Relaxed point defects in K2CsBN2 (I4/mmm)

Each is one defect in a periodic cell, named by the atoms that it adds and removes. Nearby atoms may have rearranged, and its site needn't be the most stable one. Unless it was free, the lattice is the bulk crystal's, which may come from another functional.

One N vacancy (B8Cs8K16N15, charge +1), loosely relaxed in r2SCAN:
47
Lattice="-9.4561 0 0 0 -9.4561 0 -4.7281 -4.7281 11.3226" pbc="T T T"
B -9.462 -9.451 0.241
N -4.729 -9.455 1.345
N -9.458 -4.727 1.345
N -4.726 -4.729 1.326
K -7.074 -9.456 2.762
K -2.381 -9.455 2.753
K -9.459 -7.073 2.756
K -9.457 -2.38 2.758
K -4.728 -7.085 2.883
K -7.086 -4.724 2.875
K -2.367 -4.723 2.884
K -4.728 -2.365 2.876
N -7.145 -7.137 4.293
N -2.316 -7.14 4.292
N -7.142 -2.316 4.295
N -2.318 -2.31 4.292
Cs -9.461 -9.456 5.636
B -7.096 -7.094 5.644
B -2.362 -7.095 5.644
B -7.095 -2.362 5.646
B -2.362 -2.36 5.643
Cs -4.722 -9.462 5.671
Cs -9.452 -4.733 5.671
Cs -4.733 -4.724 5.701
N -11.863 -11.862 6.993
N -7.048 -11.866 6.996
N -11.86 -7.054 6.994
N -7.051 -7.048 6.994
K -9.458 -11.833 8.408
K -11.834 -9.459 8.414
K -7.084 -9.458 8.405
K -9.457 -7.083 8.412
K -4.727 -11.837 8.571
K -4.726 -7.075 8.562
K -11.836 -4.727 8.56
K -7.074 -4.728 8.573
N -9.458 -9.455 9.957
N -4.733 -9.454 9.966
N -9.459 -4.725 9.966
N -4.72 -4.736 10.273
Cs -11.697 -11.704 11.289
Cs -7.22 -11.69 11.292
B -9.457 -9.455 11.303
B -4.73 -9.455 11.316
Cs -11.699 -7.21 11.284
Cs -7.209 -7.217 11.291
B -9.457 -4.726 11.316

One N vacancy (B8Cs8K16N15, charge -1), loosely relaxed in r2SCAN:
47
Lattice="-9.4561 0 0 0 -9.4561 0 -4.7281 -4.7281 11.3226" pbc="T T T"
Cs -6.99 -7.248 0.001
Cs -2.618 -6.809 0.033
B -4.769 -4.685 0.048
Cs -7.369 -2.069 0.02
N -4.741 -9.402 1.319
N -9.516 -4.721 1.315
N -4.699 -4.747 1.39
K -2.278 -9.499 2.621
K -9.408 -7.161 2.656
K -7.091 -4.733 2.686
K -4.724 -2.363 2.701
K -4.701 -7.102 2.901
K -2.352 -4.752 2.922
K -6.858 -9.51 3.239
K -9.404 -2.593 3.224
N -2.294 -7.172 4.239
N -7.022 -6.96 4.359
N -6.891 -2.58 4.423
N -2.49 -2.422 4.355
B -11.785 -7.126 5.584
B -2.39 -11.83 5.698
Cs -4.468 -9.602 5.727
Cs -9.565 -9.372 5.734
B -7.077 -7.066 5.701
Cs -9.286 -4.949 5.733
Cs -4.822 -4.637 5.658
B -7.029 -2.433 5.752
N -11.748 -7.171 6.931
N -11.849 -11.668 7.037
N -7.236 -7.058 7.04
N -7.089 -11.837 7.1
K -11.759 -4.716 8.238
K -4.738 -7.151 8.257
K -9.485 -11.779 8.439
K -7.132 -9.435 8.417
K -4.741 -11.767 8.604
K -7.158 -4.716 8.621
K -11.812 -9.393 8.68
K -9.521 -7.101 8.665
N -4.499 -4.949 9.745
N -4.81 -9.339 9.948
N -9.442 -9.462 10.026
N -9.587 -4.657 9.953
B -5.103 -13.833 10.753
B -9.473 -14.166 11.294
B -4.749 -9.442 11.29
Cs -6.964 -7.217 11.321

One Cs vacancy (B8Cs7K16N16, charge -1), loosely relaxed in r2SCAN:
47
Lattice="-9.4561 0 0 0 -9.4561 0 -4.7281 -4.7281 11.3226" pbc="T T T"
Cs -2.333 -7.113 0.001
B -9.456 -9.455 0.083
N -4.719 -9.471 1.349
N -9.446 -4.742 1.349
N -4.729 -4.725 1.259
N -9.457 -9.448 1.432
K -4.725 -7.081 2.77
K -7.075 -4.737 2.799
K -2.378 -4.734 2.778
K -4.725 -2.382 2.806
K -7.141 -9.461 2.991
K -2.305 -9.462 3.018
K -9.454 -7.147 3.026
K -9.454 -2.315 2.978
N -6.994 -7.019 4.31
N -2.449 -7.01 4.31
N -2.435 -2.456 4.308
N -7.016 -2.448 4.306
Cs -4.756 -9.416 5.658
B -7.036 -7.046 5.659
B -2.424 -7.035 5.654
Cs -9.481 -4.685 5.657
Cs -4.72 -4.739 5.658
B -7.043 -2.415 5.66
B -2.409 -2.419 5.658
N -11.887 -11.919 7.007
N -7.019 -11.903 7.006
N -11.914 -7.008 7.011
N -6.995 -7.022 7.008
K -9.455 -11.772 8.338
K -11.769 -9.461 8.296
K -7.148 -9.463 8.327
K -9.455 -7.151 8.288
K -4.727 -11.837 8.508
K -4.727 -7.079 8.547
K -11.833 -4.733 8.54
K -7.077 -4.73 8.516
N -9.47 -9.442 9.884
N -4.726 -9.468 9.965
N -9.451 -4.738 9.969
N -4.735 -4.718 10.056
B -9.459 -9.455 11.234
Cs -11.845 -11.809 11.321
B -4.726 -9.46 11.318
Cs -11.79 -7.115 11.314
Cs -7.117 -7.081 11.317
B -9.453 -4.734 11.319

One B vacancy (B7Cs8K16N16, charge -3), loosely relaxed in r2SCAN:
47
Lattice="-9.4561 0 0 0 -9.4561 0 -4.7281 -4.7281 11.3226" pbc="T T T"
Cs -1.8 -7.655 0.011
N -4.728 -9.455 1.345
N -9.458 -4.727 1.346
N -4.733 -4.723 1.345
N -9.459 -9.455 1.848
K -4.729 -7.075 2.589
K -7.079 -4.724 2.593
K -2.382 -4.724 2.588
K -4.729 -2.376 2.594
K -7.051 -9.459 3.062
K -2.411 -9.457 3.068
K -9.457 -7.044 3.065
K -9.456 -2.405 3.063
N -6.934 -6.933 4.331
N -2.525 -6.931 4.328
N -6.937 -2.521 4.332
N -2.523 -2.524 4.331
Cs -4.726 -4.73 5.434
B -7.095 -11.819 5.661
Cs -4.735 -9.445 5.66
B -7.093 -7.091 5.66
B -2.365 -7.09 5.657
Cs -9.466 -4.721 5.659
B -2.364 -2.364 5.66
Cs -9.456 -9.455 5.881
N -11.657 -11.663 6.988
N -7.253 -11.66 6.99
N -7.249 -7.253 6.989
N -11.662 -7.248 6.985
K -4.731 -11.775 8.25
K -4.728 -7.136 8.256
K -11.778 -4.725 8.256
K -7.138 -4.723 8.254
K -9.455 -11.804 8.737
K -11.807 -9.46 8.719
K -7.107 -9.46 8.736
K -9.457 -7.107 8.721
N -4.731 -4.726 9.47
N -4.721 -9.45 9.973
N -9.463 -9.449 9.973
N -9.462 -4.733 9.973
Cs -12.361 -12.369 11.319
B -14.182 -9.454 11.321
B -9.462 -9.45 11.321
Cs -6.546 -6.553 11.321
Cs -12.37 -6.542 11.31
B -9.457 -4.73 11.32

One interstitial K atom (B8Cs8K17N16, charge +1), relaxed in r2SCAN:
49
Lattice="-9.4561 0 0 0 -9.4561 0 -4.7281 -4.7281 11.3226" pbc="T T T"
B -4.801 -9.444 0.005
Cs -2.351 -7.725 -0.001
Cs -7.094 -7.065 0.015
B -9.273 -4.734 0.008
B -4.908 -4.731 0.01
K -2.362 -4.728 0.014
Cs -7.089 -2.396 0.013
Cs -2.378 -1.715 0.002
B -9.384 -0.007 0.004
N -9.488 -9.464 1.346
N -4.696 -9.449 1.346
N -9.359 -4.737 1.353
N -4.818 -4.732 1.355
K -7.096 -9.458 2.777
K -9.443 -7.092 2.847
K -4.742 -7.086 2.849
K -9.443 -2.374 2.84
K -4.741 -2.365 2.84
K -7.089 -4.73 2.943
K -2.367 -9.456 3.031
K -2.367 -4.73 3.01
N -7.097 -7.15 4.305
N -2.362 -7.073 4.344
N -2.365 -2.381 4.34
N -7.091 -2.305 4.3
B -7.09 -11.801 5.646
Cs -9.411 -9.459 5.635
Cs -4.772 -9.459 5.637
B -11.817 -7.074 5.695
B -7.093 -7.116 5.652
Cs -9.503 -4.73 5.704
Cs -4.681 -4.726 5.706
B -11.82 -2.386 5.691
N -11.82 -11.881 7.036
N -7.088 -11.806 6.997
N -7.092 -7.116 7.002
N -11.813 -7.04 7.041
K -7.09 -9.461 8.336
K -7.089 -4.728 8.301
K -11.821 -9.461 8.401
K -9.468 -11.81 8.497
K -4.711 -11.816 8.5
K -9.465 -7.098 8.501
K -4.711 -7.102 8.5
K -11.818 -4.729 8.568
N -9.54 -9.455 9.989
N -4.647 -9.459 9.986
N -9.415 -4.718 9.987
N -4.772 -4.729 9.987

One interstitial B atom (B9Cs8K16N16, charge +3), loosely relaxed in r2SCAN:
49
Lattice="-9.4561 0 0 0 -9.4561 0 -4.7281 -4.7281 11.3226" pbc="T T T"
N -3.72 -4.735 1.242
B -2.39 -4.716 1.181
N -1.06 -4.731 1.225
N -9.407 -9.462 1.278
N -4.762 -9.46 1.275
K -7.055 -4.731 2.633
K -2.356 -9.459 2.793
K -9.534 -7.153 2.841
K -4.643 -7.163 2.843
K -9.533 -2.311 2.832
K -4.637 -2.295 2.847
K -7.086 -9.456 2.931
K -2.361 -4.725 3.926
N -7.09 -6.897 4.177
N -7.088 -2.556 4.175
N -2.362 -7.306 4.378
N -2.352 -2.146 4.379
B -7.089 -7.07 5.518
B -7.089 -2.396 5.519
Cs -9.57 -9.458 5.636
Cs -4.608 -9.457 5.643
B -11.814 -11.724 5.724
B -11.82 -7.197 5.725
Cs -9.142 -4.725 5.768
Cs -5.029 -4.73 5.78
N -7.088 -11.814 6.869
N -7.087 -7.1 6.867
N -11.826 -11.774 7.069
N -11.823 -7.148 7.069
K -7.093 -9.458 8.341
K -11.819 -4.733 8.315
K -9.454 -11.798 8.42
K -4.735 -11.797 8.425
K -9.452 -7.11 8.413
K -4.734 -7.115 8.426
K -7.094 -4.728 8.367
K -11.818 -9.457 8.533
N -9.45 -4.721 9.907
N -4.74 -4.728 9.909
N -9.545 -9.454 10.102
N -4.633 -9.454 10.118
Cs -7.084 -12.275 11.148
Cs -11.825 -12.085 11.191
Cs -11.814 -6.831 11.196
Cs -7.103 -6.643 11.152
B -9.055 -9.461 11.29
B -5.16 -9.457 11.289
B -14.131 -4.733 11.255
B -9.506 -4.725 11.252

N in place of one B atom (B7Cs8K16N17, charge +2), relaxed in r2SCAN:
48
Lattice="-9.4561 0 0 0 -9.4561 0 -4.7281 -4.7281 11.3226" pbc="T T T"
Cs -6.934 -6.929 0.001
Cs -2.531 -6.926 0.002
B -4.729 -4.728 0
B -0.001 -4.728 0
Cs -6.927 -2.53 0
Cs -2.528 -2.523 -0.001
B -4.728 0 0.001
N -0.001 0 -0.001
N -9.455 -9.454 1.184
N -4.727 -4.727 1.344
N -4.725 -9.46 1.351
N -9.451 -4.73 1.351
K -7.016 -9.455 2.872
K -2.44 -9.451 2.872
K -4.726 -7.079 2.904
K -9.457 -7.014 2.874
K -7.081 -4.726 2.906
K -2.371 -4.725 2.903
K -9.454 -2.438 2.87
K -4.726 -2.371 2.908
N -7.142 -7.137 4.314
N -2.321 -7.134 4.313
N -7.143 -2.312 4.313
N -2.318 -2.312 4.314
Cs -9.458 -9.455 5.657
Cs -4.729 -9.453 5.66
B -7.093 -7.092 5.662
B -2.365 -7.092 5.661
Cs -9.46 -4.728 5.66
Cs -4.727 -4.729 5.669
B -7.094 -2.364 5.661
B -2.365 -2.364 5.662
N -11.868 -11.872 7.009
N -7.044 -11.871 7.008
N -11.866 -7.049 7.01
N -7.043 -7.047 7.01
K -9.461 -11.809 8.414
K -4.729 -11.751 8.448
K -11.812 -9.461 8.415
K -7.111 -9.457 8.415
K -4.729 -7.166 8.447
K -9.457 -7.109 8.416
K -11.75 -4.73 8.449
K -7.166 -4.731 8.446
N -9.459 -9.456 9.978
N -4.734 -9.455 9.972
N -9.459 -4.724 9.973
N -4.731 -4.73 10.138

B in place of one N atom (B9Cs8K16N15, charge -2), loosely relaxed in r2SCAN:
48
Lattice="-9.4561 0 0 0 -9.4561 0 -4.7281 -4.7281 11.3226" pbc="T T T"
B -4.74 -4.714 0
B -9.443 -9.467 1.261
N -4.717 -9.463 1.327
N -9.45 -4.741 1.326
N -4.742 -4.715 1.35
K -4.73 -7.089 2.701
K -7.098 -4.731 2.74
K -2.369 -4.729 2.705
K -4.73 -2.363 2.742
K -6.992 -9.451 2.936
K -9.463 -2.463 2.939
K -2.458 -9.457 2.969
K -9.461 -7.002 2.967
N -2.491 -6.965 4.348
N -6.971 -6.975 4.375
N -6.987 -2.471 4.359
N -2.48 -2.486 4.376
Cs -4.717 -4.739 5.623
B -11.836 -11.838 5.712
Cs -9.437 -9.477 5.696
Cs -4.76 -9.433 5.716
B -7.075 -7.075 5.712
B -2.384 -7.071 5.684
Cs -9.475 -4.693 5.718
B -7.078 -2.378 5.697
N -7.175 -11.737 7.037
N -11.75 -7.162 7.025
N -11.724 -11.755 7.053
N -7.157 -7.185 7.053
K -4.724 -11.756 8.422
K -7.157 -4.729 8.425
K -4.721 -7.142 8.478
K -11.773 -4.737 8.476
K -9.446 -11.795 8.647
K -11.804 -9.456 8.597
K -7.118 -9.464 8.647
K -9.455 -7.109 8.599
N -4.753 -4.7 9.634
N -4.717 -9.461 9.955
N -9.483 -9.427 9.978
N -9.453 -4.736 9.957
B -4.715 -4.738 11.003
Cs -11.915 -11.886 11.25
Cs -6.961 -11.95 11.291
B -4.724 -9.46 11.304
Cs -11.888 -7.023 11.31
Cs -7.027 -6.998 11.252
B -9.453 -4.731 11.305
